Relaxed point defects in Y2O2S (P-3m1)

Each is one defect in a periodic cell, named by the atoms that it adds and removes. Nearby atoms may have rearranged, and its site needn't be the most stable one. Unless it was free, the lattice is the bulk crystal's, which may come from another functional.

S in place of one Y atom (O24S13Y23, charge -1), loosely relaxed in r2SCAN:
60
Lattice="7.5845 0 -6.6001 -3.7922 6.5684 -6.6001 3.7922 6.5684 6.6001" pbc="T T T"
O 3.715 8.867 -9.193
O 1.913 5.399 -9.022
O 5.683 5.433 -9.033
Y 5.75 7.635 -8.559
Y 3.808 4.356 -8.466
Y 1.812 7.61 -8.486
S 3.793 6.614 -6.66
S 5.671 9.813 -6.655
S 5.661 3.312 -6.638
S 0.007 6.562 -6.642
S 7.583 6.558 -6.595
Y 5.636 5.451 -4.759
Y -0.025 8.774 -4.756
Y 3.792 8.758 -4.761
Y 3.843 2.217 -4.702
Y -1.908 5.493 -4.75
Y 1.863 5.5 -4.741
Y 7.606 8.735 -4.745
Y 5.726 12.021 -4.749
S 6.974 2.784 -4.192
O 0.005 4.38 -4.159
O 3.747 4.445 -4.163
O 5.683 7.649 -4.183
O 1.901 7.686 -4.181
O 3.807 10.932 -4.175
O 7.595 10.903 -4.165
O 5.467 0.899 -4.066
O 7.659 4.331 -4.134
O -1.635 7.524 -4.091
O -0.001 2.202 -2.453
O 1.879 5.517 -2.457
O 5.723 5.488 -2.473
O 9.452 5.479 -2.478
O 3.803 8.75 -2.468
O 7.593 8.726 -2.465
O 1.932 12.052 -2.455
O 3.767 2.233 -2.426
O 0.042 8.807 -2.431
Y 3.776 4.393 -1.86
Y 1.899 7.687 -1.884
Y 5.697 7.673 -1.89
Y 3.802 10.933 -1.876
Y 0.018 10.984 -1.854
Y 1.874 1.123 -1.825
Y 0.011 4.37 -1.846
Y 9.515 7.668 -1.849
Y 7.592 4.482 -1.748
S 1.947 3.336 -0.034
S 5.715 3.297 -0.025
S 3.824 6.591 -0.014
S 7.583 6.596 -0.009
S 1.913 9.835 -0.009
S 5.694 9.844 0
S -0.006 13.095 -0.043
Y 1.974 5.466 1.816
Y 5.725 5.499 1.882
Y 3.813 8.772 1.864
O 3.823 4.422 2.447
O 1.924 7.654 2.433
O 5.7 7.679 2.458

S in place of one Y atom (O24S13Y23, charge -3), loosely relaxed in r2SCAN:
60
Lattice="7.5845 0 -6.6001 -3.7922 6.5684 -6.6001 3.7922 6.5684 6.6001" pbc="T T T"
O 1.907 5.383 -9.066
O 5.57 5.335 -9.03
O 3.774 8.77 -9.037
Y 1.819 7.608 -8.559
Y 5.788 7.623 -8.624
Y 3.753 4.29 -8.461
S 0.014 6.536 -6.717
S 3.739 6.585 -6.674
S 5.674 9.82 -6.672
S 5.632 3.29 -6.592
S -3.741 6.53 -6.565
Y -1.903 5.349 -4.758
Y 5.58 5.514 -4.787
Y 3.761 8.781 -4.818
Y 5.712 12.017 -4.774
Y 3.784 2.19 -4.75
Y 1.784 5.502 -4.735
Y 7.56 8.623 -4.728
Y -0.012 8.779 -4.738
O -0.014 4.269 -4.158
O 3.667 4.388 -4.184
O 1.935 7.682 -4.2
O 5.574 7.69 -4.206
O 7.549 10.811 -4.178
O 3.786 10.936 -4.2
O 5.369 0.9 -4.099
S 8.286 2.638 -4.062
O -0.946 7.046 -3.952
O 7.506 5.599 -3.914
O 1.816 5.477 -2.461
O 7.547 8.667 -2.459
O 3.773 8.756 -2.479
O 1.941 12.051 -2.46
O 0.007 2.169 -2.417
O 3.719 2.225 -2.433
O 5.48 5.437 -2.433
O 9.603 5.509 -2.386
O 0.092 8.866 -2.428
Y 7.586 4.503 -2.008
Y -0.073 4.359 -1.854
Y 3.686 4.364 -1.862
Y 5.64 7.608 -1.924
Y 1.872 7.67 -1.918
Y 3.797 10.924 -1.904
Y 1.876 1.084 -1.83
Y 9.496 7.657 -1.831
Y 0.038 10.978 -1.839
S 5.677 3.288 -0.064
S 7.547 6.54 -0.073
S -0.041 6.583 -0.133
S 1.864 3.3 0.048
S 3.756 6.565 -0.012
S 1.917 9.792 -0.007
S 5.64 9.809 -0.023
Y 5.701 5.475 1.848
Y 1.892 5.469 1.901
Y 3.805 8.712 1.863
O 3.857 4.432 2.444
O 5.68 7.642 2.441
O 1.947 7.691 2.454

S in place of one Y atom (O24S13Y23, charge -5), loosely relaxed in r2SCAN:
60
Lattice="7.5845 0 -6.6001 -3.7922 6.5684 -6.6001 3.7922 6.5684 6.6001" pbc="T T T"
O 1.976 5.319 -9.071
O 5.646 5.401 -9.025
Y 1.971 7.682 -8.573
Y 5.629 7.722 -8.578
Y 3.827 4.271 -8.482
O 3.799 8.76 -7.613
S 0.06 6.557 -6.725
S 5.653 3.227 -6.634
S 3.74 6.257 -6.613
S -3.722 6.571 -6.631
S 5.991 9.959 -6.612
Y 3.794 8.759 -5.297
Y 3.78 2.189 -4.752
Y 5.627 5.45 -4.767
Y -1.884 5.462 -4.752
Y 1.844 5.504 -4.771
Y 7.585 8.693 -4.771
Y 0.017 8.827 -4.766
Y 5.746 11.992 -4.765
O 1.961 7.723 -4.3
O 5.603 7.686 -4.299
O 3.819 10.857 -4.301
O -0.004 4.338 -4.166
O 3.682 4.371 -4.162
O 7.659 10.852 -4.161
O 7.565 5.101 -4.055
O -1.265 7.329 -4.053
O 5.041 0.688 -4.036
S 7.56 2.17 -3.747
O 0.002 2.192 -2.454
O 5.527 5.484 -2.474
O 1.82 5.555 -2.506
O 7.558 8.651 -2.506
O 3.795 8.757 -2.45
O 0.093 8.898 -2.475
O 2.008 12.071 -2.503
O 3.749 2.275 -2.424
O 9.569 5.47 -2.423
Y 7.561 4.293 -1.982
Y 5.628 7.632 -1.977
Y 1.901 7.736 -1.978
Y 3.856 10.907 -1.978
Y 3.686 4.412 -1.881
Y 0.081 11.029 -1.881
Y 1.927 1.135 -1.85
Y -0.043 4.385 -1.847
Y 9.501 7.621 -1.849
S 7.549 6.519 -0.128
S -0.018 6.629 -0.127
S 1.866 3.345 -0.03
S 5.447 3.487 -0.013
S 3.763 6.632 -0.033
S 5.655 9.792 -0.031
S 1.97 9.852 -0.032
Y 1.909 5.491 1.847
Y 5.748 5.506 1.83
Y 3.797 8.757 1.845
O 3.844 4.484 2.439
O 1.936 7.681 2.434
O 5.659 7.688 2.433

S in place of one Y atom (O24S13Y23, charge -2, atomic moments summing to 0.8 μB), loosely relaxed in r2SCAN:
60
Lattice="7.5845 0 -6.6001 -3.7922 6.5684 -6.6001 3.7922 6.5684 6.6001" pbc="T T T"
O 1.915 5.446 -9.052
O 5.672 5.428 -9.035
O 3.879 8.722 -8.727
Y 3.792 4.365 -8.494
Y 5.741 7.642 -8.512
Y 1.923 7.677 -8.515
S 5.594 3.306 -6.75
S 0.031 6.574 -6.65
S 3.781 6.54 -6.578
S 5.735 9.853 -6.575
Y 5.611 5.431 -4.76
Y 3.802 8.758 -4.766
Y 5.733 12.052 -4.763
Y 3.831 2.224 -4.723
Y -1.902 5.513 -4.743
Y 1.856 5.505 -4.741
Y 7.597 8.739 -4.748
Y -0.024 8.779 -4.743
S 6.807 2.869 -4.341
O -0.003 4.372 -4.16
O 3.708 4.421 -4.158
O 7.624 4.413 -4.179
O 5.682 7.639 -4.179
O 1.903 7.694 -4.173
O 3.814 10.944 -4.175
O 7.6 10.917 -4.168
O 5.514 0.969 -4.129
O -1.6 7.517 -4.078
O 0.005 2.186 -2.462
O 9.456 5.449 -2.48
O 1.867 5.523 -2.455
O 5.688 5.47 -2.468
O 7.574 8.717 -2.485
O 3.81 8.758 -2.475
O 1.939 12.057 -2.46
O 3.783 2.226 -2.439
O 0.06 8.832 -2.422
Y -0.007 4.364 -1.857
Y 3.767 4.386 -1.866
Y 5.697 7.646 -1.894
Y 9.499 7.647 -1.862
Y 1.9 7.697 -1.886
Y 0.02 10.99 -1.854
Y 3.817 10.955 -1.887
Y 1.899 1.123 -1.833
Y 7.586 4.339 -1.816
S 1.933 3.329 -0.041
S 5.684 3.316 0.007
S 0.008 6.556 0.005
S 3.813 6.593 -0.014
S 7.579 6.56 -0.034
S 1.928 9.845 -0.005
S 5.677 9.839 -0.016
Y 1.957 5.455 1.82
Y 5.727 5.496 1.869
Y 3.81 8.767 1.861
O 3.825 4.432 2.445
O 1.923 7.645 2.434
O 5.703 7.68 2.447
S 3.801 6.542 6.545

S in place of one Y atom (O24S13Y23, charge -4, atomic moments summing to 0.8 μB), relaxed in r2SCAN:
60
Lattice="7.5845 0 -6.6001 -3.7922 6.5684 -6.6001 3.7922 6.5684 6.6001" pbc="T T T"
O 1.909 5.36 -9.059
O 5.552 5.331 -9.024
O 3.675 8.704 -8.741
Y 5.705 7.679 -8.645
Y 3.752 4.283 -8.45
Y 1.838 7.611 -8.541
S -0.004 6.529 -6.707
S 5.65 3.276 -6.586
S -3.732 6.548 -6.559
S 3.721 6.527 -6.61
S 5.699 9.831 -6.643
Y 3.796 2.172 -4.753
Y 5.58 5.505 -4.784
Y 3.744 8.776 -4.824
Y 5.717 12.012 -4.768
Y -1.904 5.356 -4.748
Y 1.784 5.508 -4.745
Y 7.557 8.621 -4.732
Y -0.058 8.801 -4.735
O -0.018 4.263 -4.164
O 3.663 4.369 -4.192
O 1.921 7.687 -4.201
O 5.57 7.69 -4.206
O 7.553 10.804 -4.172
O 3.79 10.932 -4.196
O 5.368 0.879 -4.103
S 8.594 2.814 -4.145
O 7.499 5.583 -3.915
O -0.95 7.038 -3.93
O 3.736 2.215 -2.454
O 1.815 5.498 -2.488
O 7.539 8.663 -2.457
O 3.771 8.752 -2.485
O 1.951 12.057 -2.46
O -0.011 2.16 -2.43
O 5.483 5.432 -2.443
O 9.607 5.519 -2.379
O 0.098 8.884 -2.423
Y 7.595 4.405 -2.033
Y -0.073 4.372 -1.871
Y 3.691 4.36 -1.896
Y 5.641 7.586 -1.926
Y 1.855 7.676 -1.928
Y 3.795 10.92 -1.904
Y 0.035 10.99 -1.851
Y 1.882 1.102 -1.843
Y 9.482 7.642 -1.837
S 1.91 3.345 -0.123
S 7.545 6.52 -0.078
S -0.063 6.591 -0.143
S 5.633 3.315 -0.011
S 3.751 6.576 -0.023
S 1.918 9.797 -0.007
S 5.632 9.793 -0.025
Y 5.704 5.476 1.842
Y 1.88 5.444 1.885
Y 3.794 8.705 1.859
O 3.868 4.465 2.442
O 5.676 7.648 2.437
O 1.934 7.691 2.449

Y in place of one O atom (O23S12Y25, charge +1, atomic moments summing to 1.4 μB), loosely relaxed in r2SCAN:
60
Lattice="7.5845 0 -6.6001 -3.7922 6.5684 -6.6001 3.7922 6.5684 6.6001" pbc="T T T"
S 3.784 6.569 -13.188
O 1.855 5.388 -9.084
O 5.723 5.37 -9.094
Y 1.596 7.511 -8.643
Y 5.966 7.484 -8.636
Y 3.793 4.368 -8.508
Y 3.787 8.758 -7.326
S 1.891 3.302 -6.599
S 5.693 3.291 -6.585
S 3.78 6.387 -6.574
S -0.015 6.566 -6.591
S 5.852 9.931 -6.586
Y 3.753 2.223 -4.783
Y -1.907 5.424 -4.78
Y 5.693 12.022 -4.752
Y 7.583 2.19 -4.717
Y 1.867 5.464 -4.709
Y 5.671 5.476 -4.749
Y 7.606 8.738 -4.71
Y 0.01 8.773 -4.747
Y 3.791 8.756 -4.438
O 5.639 1.076 -4.199
O 0.009 4.36 -4.168
O 3.777 4.394 -4.172
O 7.598 4.425 -4.196
O -1.861 7.63 -4.194
O 7.58 10.925 -4.174
O 1.925 7.654 -4.126
O 5.681 7.694 -4.128
O 3.771 10.922 -4.13
O -0.001 2.192 -2.452
O 3.683 2.215 -2.496
O 5.636 5.551 -2.483
O 9.556 5.559 -2.496
O 0.091 8.769 -2.481
O 1.882 5.467 -2.431
O 7.597 8.752 -2.432
O 1.901 12.061 -2.435
O 3.793 8.755 -2.316
Y 7.603 4.713 -2.039
Y 1.842 1.101 -1.858
Y 0.024 4.332 -1.857
Y 3.78 4.385 -1.907
Y 9.51 7.709 -1.859
Y 0.016 10.96 -1.905
Y 1.903 7.628 -1.802
Y 5.716 7.689 -1.802
Y 3.756 10.956 -1.802
S 1.898 3.276 0.015
S 5.533 3.385 0.026
S 0.009 6.556 0.008
S 3.808 6.563 0.001
S 7.589 6.583 0.006
S 1.881 9.843 -0.001
Y 1.947 5.491 1.818
Y 3.792 8.758 1.848
Y 5.695 5.503 1.89
O 3.814 4.387 2.429
O 1.906 7.683 2.431
O 5.666 7.663 2.432

Y in place of one O atom (O23S12Y25, charge +3), loosely relaxed in r2SCAN:
60
Lattice="7.5845 0 -6.6001 -3.7922 6.5684 -6.6001 3.7922 6.5684 6.6001" pbc="T T T"
O 5.692 5.411 -9.118
O 1.85 5.453 -9.078
Y 5.887 7.509 -8.625
Y 1.661 7.57 -8.617
Y 3.779 4.308 -8.54
Y 3.807 8.763 -6.881
S 3.785 6.34 -6.701
S 5.901 9.974 -6.697
S 1.919 3.311 -6.593
S 5.684 3.287 -6.634
S 7.545 6.543 -6.594
S -0.007 6.613 -6.593
Y 7.585 2.191 -4.903
Y 3.772 2.236 -4.792
Y -1.926 5.43 -4.794
Y 1.848 5.472 -4.723
Y 5.684 5.463 -4.749
Y 7.605 8.72 -4.724
Y -0.009 8.765 -4.749
Y 5.699 12.046 -4.746
O 5.728 1.125 -4.171
O 7.589 4.331 -4.177
O -0.007 4.375 -4.197
O 3.779 4.43 -4.185
O -1.939 7.683 -4.178
O 7.545 10.913 -4.185
O 1.929 7.681 -4.122
O 5.648 7.685 -4.127
Y 3.786 8.756 -4.139
O 3.792 10.902 -4.123
O -0.002 2.19 -2.488
O 3.733 2.221 -2.517
O 1.845 5.492 -2.45
O 5.69 5.524 -2.482
O 9.535 5.511 -2.523
O 0.04 8.733 -2.481
O 7.59 8.707 -2.452
O 1.938 12.078 -2.452
O 3.792 8.757 -2.112
Y 7.62 4.632 -2.026
Y 1.86 1.124 -1.899
Y -0.007 4.333 -1.899
Y 3.735 4.426 -1.939
Y 9.52 7.681 -1.901
Y 0.069 10.974 -1.943
Y 1.847 7.617 -1.726
Y 5.749 7.645 -1.728
Y 3.775 11.012 -1.727
S 5.494 3.398 -0.103
S 1.9 3.286 -0.035
S 3.806 6.531 0.007
S 7.625 6.549 0.005
S 1.858 9.86 0.006
Y 1.95 5.469 1.804
Y 3.791 8.755 1.822
Y 5.713 5.513 1.876
O 3.845 4.363 2.411
O 1.899 7.658 2.402
O 5.691 7.668 2.404
S 3.79 6.566 6.565

Y in place of one O atom (O23S12Y25, charge +5), loosely relaxed in r2SCAN:
60
Lattice="7.5845 0 -6.6001 -3.7922 6.5684 -6.6001 3.7922 6.5684 6.6001" pbc="T T T"
O 5.336 7.896 -10.382
Y 3.789 8.767 -9.14
O 5.754 5.383 -9.033
O 1.724 5.453 -8.998
Y 3.733 4.398 -8.458
Y 1.38 7.425 -8.152
Y 6.16 7.329 -8.145
S 3.756 6.729 -6.877
S 5.559 9.748 -6.879
S 1.895 3.348 -6.578
S 5.62 3.387 -6.609
S 7.534 13.023 -6.61
S -0.269 6.52 -6.417
Y 7.587 2.193 -5.418
Y 3.786 8.759 -4.786
Y 3.753 2.309 -4.658
Y -1.982 5.371 -4.659
Y 1.869 5.475 -4.711
Y 7.59 8.727 -4.715
Y 5.753 5.454 -4.615
Y -0.047 8.714 -4.611
Y 5.674 12.108 -4.612
O -0.002 4.368 -4.168
O 1.906 7.669 -4.228
O 5.668 7.67 -4.229
O 3.793 10.932 -4.23
O 3.845 4.477 -4.137
O 7.471 10.938 -4.139
O 6.07 1.29 -3.788
O 7.567 3.964 -3.787
O 1.918 5.467 -2.45
O 3.787 8.757 -2.481
O 7.577 8.78 -2.452
O 1.881 12.025 -2.454
O 0 2.192 -2.437
O 3.68 2.177 -2.433
O 5.754 5.637 -2.4
O 9.526 5.579 -2.428
O 0.104 8.622 -2.396
Y 1.797 1.054 -1.924
Y 0.084 4.316 -1.921
Y 3.839 4.419 -1.859
Y 2.016 7.613 -1.86
Y 5.665 7.796 -1.864
Y 9.494 7.773 -1.922
Y 0.012 10.889 -1.858
Y 3.691 10.862 -1.864
Y 7.634 4.962 -1.543
S 5.846 3.231 -0.29
S 2.024 3.291 -0.008
S 3.849 6.536 0.022
S 1.842 9.821 0.023
S 0.162 6.367 0.177
S 7.681 6.82 0.181
Y 3.795 8.754 1.821
Y 2.019 5.45 1.942
Y 5.705 5.492 1.884
O 1.904 7.668 2.433
O 5.683 7.664 2.431
O 3.851 4.283 2.464

Y in place of one O atom (O23S12Y25, charge -1), loosely relaxed in r2SCAN:
60
Lattice="7.5845 0 -6.6001 -3.7922 6.5684 -6.6001 3.7922 6.5684 6.6001" pbc="T T T"
S 3.779 6.563 -13.173
O 1.824 5.371 -9.079
O 5.769 5.368 -9.077
Y 1.667 7.537 -8.633
Y 5.91 7.532 -8.634
Y 3.802 4.451 -8.493
Y 3.79 8.758 -7.595
S 1.883 3.299 -6.602
S 5.694 3.299 -6.567
S -0.006 6.545 -6.608
S 3.779 6.443 -6.511
S 5.803 9.906 -6.515
Y 3.757 2.207 -4.767
Y -1.896 5.433 -4.765
Y 1.888 5.458 -4.709
Y 5.668 5.48 -4.747
Y 0.015 8.771 -4.747
Y 7.599 8.758 -4.709
Y 5.691 12.019 -4.746
Y 7.582 2.19 -4.567
Y 3.792 8.757 -4.57
O 5.567 1.037 -4.224
O 0.026 4.351 -4.16
O 3.776 4.371 -4.164
O 7.599 4.516 -4.221
O -1.785 7.585 -4.221
O 7.598 10.937 -4.161
O 1.924 7.635 -4.137
O 5.7 7.703 -4.137
O 3.754 10.936 -4.139
O 3.658 2.172 -2.48
O 5.632 5.584 -2.479
O 9.532 5.602 -2.479
O 0.122 8.75 -2.478
O -0.001 2.194 -2.435
O 1.917 5.45 -2.427
O 3.793 8.756 -2.385
O 7.597 8.791 -2.426
O 1.863 12.037 -2.429
Y 7.593 4.639 -2.036
Y 3.847 4.335 -1.894
Y -0.061 10.925 -1.893
Y 1.834 1.077 -1.84
Y 0.048 4.339 -1.839
Y 1.927 7.621 -1.834
Y 5.711 7.71 -1.833
Y 9.493 7.729 -1.839
Y 3.739 10.941 -1.833
S 1.904 3.272 0.031
S 0.022 6.575 -0.007
S 3.811 6.57 -0.001
S 7.567 6.585 -0.008
S 1.884 9.838 -0.004
S 5.584 3.356 0.088
Y 1.932 5.497 1.834
Y 5.678 5.487 1.89
Y 3.792 8.758 1.858
O 3.794 4.396 2.437
O 1.908 7.704 2.441
O 5.647 7.653 2.441

Y in place of one O atom (O23S12Y25, charge -3, atomic moments summing to 1.5 μB), relaxed in r2SCAN:
60
Lattice="7.5845 0 -6.6001 -3.7922 6.5684 -6.6001 3.7922 6.5684 6.6001" pbc="T T T"
S 3.784 6.562 -13.164
O 1.897 5.285 -9.079
O 5.809 5.374 -9.071
Y 1.546 7.467 -8.654
Y 5.907 7.535 -8.617
Y 3.837 4.479 -8.479
Y 3.756 8.792 -7.686
S 1.885 3.293 -6.59
S 5.692 3.302 -6.568
S -0.015 6.527 -6.569
S 3.787 6.481 -6.501
S 5.786 9.897 -6.497
Y -1.89 5.439 -4.761
Y 3.754 2.195 -4.741
Y 1.896 5.454 -4.717
Y 5.673 5.491 -4.729
Y 0.014 8.763 -4.745
Y 7.606 8.756 -4.695
Y 5.695 12.024 -4.73
Y 3.798 8.751 -4.597
Y 7.579 2.195 -4.525
O 5.587 1.05 -4.255
O 7.595 4.499 -4.254
O 0.035 4.342 -4.152
O 3.763 4.376 -4.179
O -1.767 7.574 -4.216
O 5.699 7.725 -4.153
O 3.753 10.913 -4.157
O 7.631 10.945 -4.176
O 1.93 7.627 -4.14
O 3.6 2.252 -2.475
O 5.52 5.598 -2.477
O 9.633 5.589 -2.477
O 0.141 8.719 -2.473
O 0 2.178 -2.431
O 1.905 5.457 -2.426
O 3.807 8.758 -2.397
O 7.612 8.879 -2.424
O 1.793 11.974 -2.425
Y 7.577 4.794 -2.055
Y 1.865 1.022 -1.86
Y 3.828 4.341 -1.882
Y 5.77 7.71 -1.862
Y 9.452 7.699 -1.859
Y -0.077 10.882 -1.882
Y 3.746 10.989 -1.866
Y 0.059 4.314 -1.833
Y 1.955 7.626 -1.839
S 1.894 3.258 0.042
S 0.033 6.577 0.001
S 3.809 6.577 0.015
S 7.559 6.602 0.039
S 1.901 9.832 -0.003
S 5.574 3.355 0.09
Y 1.924 5.494 1.857
Y 5.687 5.478 1.906
Y 3.797 8.758 1.864
O 3.79 4.367 2.421
O 5.62 7.644 2.438
O 1.924 7.718 2.433

Y in place of one O atom (O23S12Y25, charge +2, atomic moments summing to 0.8 μB), relaxed in r2SCAN:
60
Lattice="7.5845 0 -6.6001 -3.7922 6.5684 -6.6001 3.7922 6.5684 6.6001" pbc="T T T"
O 1.869 5.385 -9.089
O 5.709 5.412 -9.097
Y 1.535 7.488 -8.657
Y 5.946 7.528 -8.611
Y 3.794 4.327 -8.528
Y 3.708 8.716 -7.149
S 1.903 3.308 -6.597
S 5.696 3.289 -6.603
S 3.818 6.336 -6.631
S -0.026 6.582 -6.582
S 7.587 6.551 -6.594
S 5.832 9.918 -6.621
Y 3.752 2.237 -4.796
Y 7.578 2.185 -4.804
Y -1.911 5.435 -4.776
Y 5.695 12.018 -4.758
Y 1.86 5.476 -4.721
Y 5.698 5.463 -4.735
Y 7.612 8.726 -4.719
Y 0.004 8.771 -4.747
Y 3.828 8.766 -4.336
O 5.665 1.091 -4.196
O 0.002 4.374 -4.179
O 3.783 4.423 -4.182
O 7.609 4.367 -4.173
O -1.902 7.668 -4.174
O 7.578 10.917 -4.183
O 1.949 7.683 -4.141
O 5.689 7.673 -4.112
O 3.773 10.923 -4.118
O -0.005 2.202 -2.467
O 3.68 2.247 -2.516
O 5.681 5.518 -2.471
O 9.55 5.542 -2.501
O 0.078 8.75 -2.481
O 1.862 5.493 -2.45
O 7.603 8.729 -2.442
O 1.908 12.071 -2.434
O 3.81 8.756 -2.252
Y 7.647 4.667 -2.013
Y 1.838 1.118 -1.875
Y 0.007 4.347 -1.875
Y 3.748 4.419 -1.93
Y 9.517 7.702 -1.873
Y 0.039 10.966 -1.903
Y 1.899 7.633 -1.783
Y 5.738 7.658 -1.773
Y 3.761 10.97 -1.775
S 1.895 3.283 -0.006
S 5.49 3.431 -0.032
S 3.807 6.556 0.002
S 7.609 6.569 0.006
S 11.371 6.566 -0.003
S 1.873 9.851 0
Y 1.953 5.482 1.813
Y 3.79 8.762 1.836
Y 5.699 5.515 1.894
O 3.824 4.375 2.434
O 1.909 7.67 2.421
O 5.672 7.669 2.421

Y in place of one O atom (O23S12Y25, charge +4, atomic moments summing to 0.8 μB), relaxed in r2SCAN:
60
Lattice="7.5845 0 -6.6001 -3.7922 6.5684 -6.6001 3.7922 6.5684 6.6001" pbc="T T T"
O 5.345 7.876 -10.375
O 1.731 5.428 -9.026
O 5.758 5.383 -9.03
Y 3.853 8.729 -9.015
Y 3.734 4.405 -8.468
Y 1.388 7.412 -8.232
Y 6.183 7.326 -8.132
S 3.771 6.716 -6.852
S 5.576 9.758 -6.847
S 1.897 3.338 -6.58
S 5.605 3.39 -6.63
S 7.543 13.053 -6.601
S -0.234 6.529 -6.434
Y 7.527 2.223 -5.312
Y 3.8 8.754 -4.782
Y 3.767 2.287 -4.661
Y -1.966 5.407 -4.659
Y 1.871 5.48 -4.729
Y 7.593 8.74 -4.718
Y 5.737 5.451 -4.622
Y -0.043 8.709 -4.623
Y 5.67 12.098 -4.648
O 0.003 4.368 -4.166
O 1.915 7.669 -4.22
O 5.681 7.674 -4.216
O 3.787 10.924 -4.227
O 3.83 4.463 -4.144
O 7.492 10.953 -4.148
O 5.985 1.319 -3.83
O 7.526 4.006 -3.826
O 1.912 5.471 -2.454
O 3.796 8.756 -2.473
O 7.577 8.784 -2.456
O 1.884 12.024 -2.454
O 0.002 2.191 -2.443
O 3.658 2.197 -2.433
O 5.718 5.632 -2.404
O 9.556 5.589 -2.438
O 0.115 8.632 -2.396
Y 1.802 1.055 -1.904
Y 0.082 4.315 -1.914
Y 3.827 4.416 -1.858
Y 2.021 7.618 -1.864
Y 5.672 7.783 -1.858
Y 9.493 7.772 -1.908
Y 0.015 10.891 -1.855
Y 3.694 10.865 -1.863
Y 7.644 4.943 -1.632
S 5.832 3.225 -0.262
S 1.994 3.287 0.005
S 3.833 6.534 0.028
S 1.848 9.831 0.026
S 0.179 6.367 0.188
S 7.67 6.793 0.162
Y 3.793 8.753 1.824
Y 2.013 5.44 1.943
Y 5.709 5.487 1.872
O 1.901 7.671 2.438
O 5.678 7.656 2.436
O 3.851 4.283 2.463

Y in place of one O atom (O23S12Y25, charge -2, atomic moments summing to 0.7 μB), loosely relaxed in r2SCAN:
60
Lattice="7.5845 0 -6.6001 -3.7922 6.5684 -6.6001 3.7922 6.5684 6.6001" pbc="T T T"
S 3.772 6.569 -13.173
O 5.702 5.282 -9.074
O 1.797 5.364 -9.075
Y 6.036 7.463 -8.653
Y 1.666 7.528 -8.624
Y 3.773 4.442 -8.49
Y 3.82 8.728 -7.651
S 1.876 3.295 -6.597
S 5.702 3.295 -6.558
S -0.01 6.542 -6.597
S 3.778 6.435 -6.51
S 5.795 9.905 -6.521
Y 3.761 2.207 -4.765
Y -1.89 5.439 -4.74
Y 1.883 5.466 -4.692
Y 5.671 5.475 -4.748
Y 0.015 8.765 -4.728
Y 7.593 8.761 -4.711
Y 5.682 12.019 -4.745
Y 3.789 8.766 -4.585
Y 7.584 2.187 -4.546
O 5.553 1.027 -4.224
O 0.035 4.331 -4.169
O 3.792 4.359 -4.17
O 7.6 4.517 -4.216
O -1.821 7.605 -4.25
O 1.946 7.639 -4.154
O 7.572 10.935 -4.17
O 5.693 7.704 -4.141
O 3.743 10.943 -4.141
O 3.657 2.162 -2.478
O 5.641 5.589 -2.477
O 9.516 5.625 -2.474
O 0.163 8.859 -2.478
O -0.001 2.206 -2.434
O 2 5.405 -2.425
O 3.782 8.757 -2.392
O 7.582 8.784 -2.427
O 1.862 12.054 -2.427
Y 7.598 4.634 -2.024
Y 3.881 4.316 -1.887
Y 0.058 4.4 -1.864
Y 1.876 7.588 -1.866
Y -0.068 10.957 -1.887
Y 1.83 1.093 -1.835
Y 5.692 7.71 -1.839
Y 9.492 7.752 -1.839
Y 3.718 10.933 -1.831
S 1.91 3.28 0.03
S 0.037 6.571 0.033
S 3.806 6.576 -0.003
S 7.56 6.59 -0.008
S 1.882 9.842 0.009
S 5.609 3.334 0.102
Y 1.926 5.502 1.837
Y 5.67 5.49 1.886
Y 3.789 8.757 1.859
O 3.788 4.425 2.432
O 1.906 7.716 2.445
O 5.646 7.657 2.443

Y in place of one O atom (O23S12Y25, charge -4, atomic moments summing to 2.2 μB), relaxed in r2SCAN:
60
Lattice="7.5845 0 -6.6001 -3.7922 6.5684 -6.6001 3.7922 6.5684 6.6001" pbc="T T T"
S 3.778 6.567 -13.163
O 1.868 5.272 -9.078
O 5.738 5.282 -9.07
Y 1.54 7.453 -8.652
Y 6.046 7.463 -8.652
Y 3.807 4.473 -8.469
Y 3.789 8.757 -7.729
S 1.875 3.288 -6.585
S 5.699 3.297 -6.557
S -0.02 6.522 -6.564
S 3.784 6.469 -6.494
S 5.778 9.898 -6.498
Y 3.758 2.198 -4.739
Y -1.888 5.44 -4.738
Y 1.89 5.461 -4.698
Y 5.67 5.483 -4.73
Y 0.018 8.766 -4.731
Y 7.597 8.76 -4.698
Y 5.688 12.021 -4.729
Y 3.794 8.758 -4.608
Y 7.583 2.191 -4.514
O 5.571 1.038 -4.258
O 7.597 4.513 -4.252
O -1.788 7.589 -4.254
O 0.043 4.326 -4.16
O 3.774 4.365 -4.186
O 1.948 7.629 -4.156
O 5.694 7.723 -4.155
O 3.74 10.92 -4.155
O 7.605 10.94 -4.185
O 3.598 2.243 -2.474
O 5.525 5.602 -2.477
O 9.624 5.618 -2.474
O 0.188 8.835 -2.478
O -0.001 2.193 -2.428
O 1.989 5.411 -2.422
O 3.794 8.757 -2.401
O 7.595 8.874 -2.422
O 1.791 11.992 -2.422
Y 7.582 4.794 -2.051
Y 1.859 1.038 -1.854
Y 3.864 4.319 -1.871
Y 0.068 4.378 -1.855
Y 1.903 7.59 -1.867
Y 5.751 7.708 -1.864
Y 9.449 7.725 -1.855
Y -0.086 10.916 -1.872
Y 3.723 10.979 -1.863
S 1.9 3.268 0.041
S 0.048 6.576 0.038
S 3.806 6.583 0.015
S 7.553 6.607 0.038
S 1.899 9.836 0.011
S 5.604 3.339 0.104
Y 1.923 5.499 1.859
Y 5.68 5.482 1.903
Y 3.793 8.757 1.868
O 3.786 4.398 2.413
O 5.618 7.648 2.442
O 1.918 7.73 2.44
